Relaxed structures: R-3m Bi2Se3(0001) on R-3m KLaS2(0001)

2 cells of Bi2Se3(0001) on 2 of KLaS2(0001), with [1-210] along [11-20]; the film is strained by +3.0% and +3.0% in the plane and −3.1% along its normal. The learned potential PET-MAD placed the film on the substrate, for up to three pairs of terminations. DFT then relaxed up to 6 Å on each side of the interface, with the rest of the substrate held and the rest of the film rigid, and the same atoms of each slab alone.

The interface (12 Bi, 6 K, 6 La, 12 S and 18 Se atoms), relaxed in r2SCAN+rVV10:
54
Lattice="-2.136 3.6996 0 -6.4079 -3.6996 0 0 0 64" pbc="T T F"
K -4.306 -0.02 7.43
S -2.173 -1.253 9.167
S -6.385 -1.219 9.241
La -2.119 1.242 10.692
La -4.293 -2.477 10.789
S -4.246 0.017 12.286
S -0.028 -0.016 12.28
K -6.408 -1.233 14.336
K -2.136 -1.233 14.336
S -4.272 -2.466 16.429
S -2.136 1.233 16.429
La -4.272 0 17.966
La 0 0 17.966
S -6.408 -1.233 19.504
S -2.136 -1.233 19.504
K -4.272 -2.466 21.597
K -2.136 1.233 21.597
S -4.3 -0.016 23.644
S -6.379 -3.683 23.671
La -2.124 -1.226 25.161
La -6.426 -1.243 25.269
S -4.232 -2.443 26.749
S -2.172 1.213 26.674
K -4.233 0.022 28.579
Se -6.407 -1.237 30.998
Se -4.282 2.456 31.017
Bi -6.413 1.226 32.495
Bi -2.122 1.237 32.517
Se -2.154 3.685 34.342
Se -4.263 0 34.357
Bi -6.41 -1.239 36.251
Bi -4.274 2.461 36.251
Se -6.408 1.228 37.747
Se -2.136 1.228 37.747
Se -4.276 -0.007 40.43
Se -2.14 3.693 40.43
Bi -6.413 -1.242 41.923
Bi -4.277 2.457 41.923
Se -6.41 1.227 43.804
Se -2.138 1.227 43.804
Bi -4.274 -0.005 45.688
Bi -2.138 3.694 45.688
Se -6.408 -1.238 47.184
Se -4.272 2.461 47.184
Se -6.412 1.226 49.867
Se -2.14 1.226 49.867
Bi -4.277 -0.009 51.361
Bi -2.141 3.691 51.361
Se -6.414 -1.241 53.223
Se -4.278 2.458 53.223
Bi -6.413 1.227 55.118
Bi -2.141 1.227 55.118
Se -4.277 -0.006 56.588
Se -2.141 3.693 56.588

The slab of R-3m KLaS2(0001) alone (6 K, 6 La and 12 S atoms), relaxed in r2SCAN+rVV10:
24
Lattice="-2.136 3.6996 0 -6.4079 -3.6996 0 0 0 34.56" pbc="T T F"
K -4.306 -0.02 6.745
S -2.173 -1.253 8.481
S -6.385 -1.219 8.555
La -2.119 1.242 10.007
La -4.293 -2.477 10.103
S -4.246 0.017 11.6
S -0.028 -0.016 11.594
K -6.408 -1.233 13.65
K -2.136 -1.233 13.65
S -4.272 -2.466 15.743
S -2.136 1.233 15.743
La -4.272 0 17.281
La 0 0 17.281
S -6.408 -1.233 18.818
S -2.136 -1.233 18.818
K -4.272 -2.466 20.912
K -2.136 1.233 20.912
S -6.374 -3.679 23.004
S -4.304 -0.018 22.983
La -2.117 -1.222 24.474
La -6.428 -1.244 24.584
S -2.166 1.216 26.017
S -4.232 -2.443 26.114
K -4.224 0.028 27.832

The strained slab of R-3m Bi2Se3(0001) alone (12 Bi and 18 Se atoms), relaxed in r2SCAN+rVV10:
30
Lattice="-2.136 3.6996 0 -6.4079 -3.6996 0 0 0 40.32" pbc="T T F"
Se -6.404 -1.238 7.355
Se -4.268 2.461 7.355
Bi -6.406 1.227 8.84
Bi -2.134 1.227 8.84
Se -4.271 -0.007 10.722
Se -2.135 3.692 10.722
Bi -6.41 -1.241 12.605
Bi -4.274 2.458 12.605
Se -6.408 1.225 14.101
Se -2.136 1.225 14.101
Se -4.276 -0.01 16.784
Se -2.14 3.69 16.784
Bi -6.412 -1.245 18.277
Bi -4.277 2.455 18.277
Se -6.41 1.224 20.158
Se -2.138 1.224 20.158
Bi -4.274 -0.008 22.042
Bi -2.138 3.691 22.042
Se -6.408 -1.241 23.538
Se -4.272 2.459 23.538
Se -6.412 1.224 26.221
Se -2.14 1.224 26.221
Bi -4.277 -0.012 27.715
Bi -2.141 3.688 27.715
Se -6.414 -1.244 29.577
Se -4.278 2.455 29.577
Bi -6.413 1.225 31.472
Bi -2.141 1.225 31.472
Se -4.277 -0.009 32.942
Se -2.141 3.691 32.942
